Relaxed structures: Pm-3m BaZrO3(100) on P4/nmm ThOTe(001)

1 cell of BaZrO3(100) on 1 of ThOTe(001), with [001] along [100]; the film is strained by −1.5% and −1.5% in the plane and +1.0% along its normal. The learned potential PET-MAD placed the film on the substrate, for up to three pairs of terminations. DFT then relaxed up to 6 Å on each side of the interface, with the rest of the substrate held and the rest of the film rigid, and the same atoms of each slab alone.

The interface (5 Ba, 21 O, 6 Te, 6 Th and 5 Zr atoms), relaxed in r2SCAN+rVV10:
43
Lattice="4.1307 0 0 0 4.1307 0 0 0 57.6" pbc="T T F"
Te 2.063 0 7.291
Th 4.127 2.065 8.842
O 2.065 2.066 10.085
O 0 4.13 10.083
Th 2.063 0.001 11.352
Te 0 2.065 12.82
Te 2.065 0 14.948
Th 0 2.065 16.436
O 0 0 17.717
O 2.065 2.065 17.717
Th 2.065 0 18.998
Te 0 2.065 20.486
Te 2.065 0 22.614
Th 4.13 2.066 24.097
O 4.13 0.002 25.373
O 2.064 2.066 25.373
Th 2.064 0.001 26.64
Te 4.129 2.067 28.192
O 4.087 0.037 31.41
O 2.022 2.103 31.408
Zr 4.086 2.103 31.442
Ba 2.02 0.038 33.389
O 4.087 2.103 33.454
O 4.085 0.038 35.58
O 2.02 2.104 35.58
Zr 4.085 2.104 35.587
Ba 2.02 0.038 37.684
O 4.085 2.104 37.684
O 4.085 0.038 39.802
O 2.02 2.104 39.802
Zr 4.085 2.104 39.802
Ba 2.02 0.038 41.92
O 4.085 2.104 41.92
O 4.085 0.038 44.038
O 2.02 2.104 44.038
Zr 4.085 2.104 44.038
Ba 2.019 0.037 46.124
O 4.085 2.103 46.143
O 4.079 0.036 48.283
O 2.017 2.096 48.283
Zr 4.084 2.102 48.305
Ba 2.025 0.04 50.24
O 4.078 2.099 50.364

The strained slab of Pm-3m BaZrO3(100) alone (5 Ba, 15 O and 5 Zr atoms), relaxed in r2SCAN+rVV10:
25
Lattice="4.1307 0 0 0 4.1307 0 0 0 32" pbc="T T F"
O 4.082 0.043 6.528
O 2.015 2.106 6.527
Zr 4.078 2.109 6.564
Ba 2.013 0.045 8.503
O 4.08 2.109 8.567
O 4.08 0.044 10.693
O 2.014 2.108 10.691
Zr 4.078 2.11 10.699
Ba 2.013 0.046 12.794
O 4.079 2.111 12.794
O 4.079 0.046 14.912
O 2.013 2.111 14.912
Zr 4.079 2.111 14.912
Ba 2.013 0.046 17.029
O 4.079 2.111 17.029
O 4.079 0.046 19.147
O 2.013 2.111 19.147
Zr 4.079 2.111 19.147
Ba 2.013 0.044 21.234
O 4.079 2.11 21.252
O 4.073 0.043 23.392
O 2.01 2.103 23.392
Zr 4.078 2.109 23.415
Ba 2.018 0.047 25.35
O 4.071 2.106 25.473

The interface (5 Ba, 21 O, 6 Te, 6 Th and 5 Zr atoms), relaxed in r2SCAN+rVV10:
43
Lattice="4.1307 0 0 0 4.1307 0 0 0 56" pbc="T T F"
Te 2.063 0 6.504
Th 4.127 2.065 8.056
O 2.065 2.066 9.298
O 0 4.13 9.297
Th 2.063 0.001 10.565
Te 0 2.065 12.033
Te 2.065 0 14.161
Th 0 2.065 15.649
O 0 0 16.93
O 2.065 2.065 16.93
Th 2.065 0 18.211
Te 0 2.065 19.699
Te 2.065 0 21.827
Th 0 2.065 23.303
O 2.066 2.065 24.585
O 0.001 4.13 24.578
Th 2.066 0 25.839
Te 0.002 2.065 27.431
O 0.036 4.113 30.602
Ba 2.09 2.053 30.718
O 0.03 2.049 32.694
Zr 0.03 4.115 32.659
O 2.096 4.114 32.689
Ba 2.097 2.05 34.831
O 0.032 4.114 34.82
O 0.031 2.049 36.924
Zr 0.031 4.114 36.924
O 2.097 4.114 36.924
Ba 2.097 2.049 39.042
O 0.031 4.114 39.042
O 0.031 2.049 41.16
Zr 0.031 4.114 41.16
O 2.097 4.114 41.16
Ba 2.097 2.049 43.278
O 0.031 4.114 43.278
O 0.036 2.048 45.379
Zr 0.03 4.113 45.373
O 2.098 4.113 45.381
O 0.034 4.112 47.505
Ba 2.095 2.047 47.569
O 0.036 2.046 49.542
Zr 0.029 4.112 49.509
O 2.099 4.109 49.546

The strained slab of Pm-3m BaZrO3(100) alone (5 Ba, 15 O and 5 Zr atoms), relaxed in r2SCAN+rVV10:
25
Lattice="4.1307 0 0 0 4.1307 0 0 0 32" pbc="T T F"
O 0.033 4.11 6.525
Ba 2.099 2.046 6.648
O 0.034 2.044 8.613
Zr 0.033 4.11 8.585
O 2.099 4.107 8.612
O 0.034 4.111 10.744
Ba 2.099 2.047 10.768
O 0.034 2.046 12.854
Zr 0.034 4.112 12.854
O 2.099 4.112 12.854
Ba 2.099 2.046 14.971
O 0.034 4.112 14.971
O 0.034 2.046 17.089
Zr 0.034 4.112 17.089
O 2.099 4.112 17.089
Ba 2.099 2.046 19.207
O 0.034 4.112 19.207
O 0.039 2.046 21.308
Zr 0.032 4.111 21.302
O 2.1 4.111 21.31
O 0.036 4.11 23.434
Ba 2.097 2.045 23.498
Zr 0.032 4.11 25.438
O 0.039 2.043 25.471
O 2.102 4.107 25.475
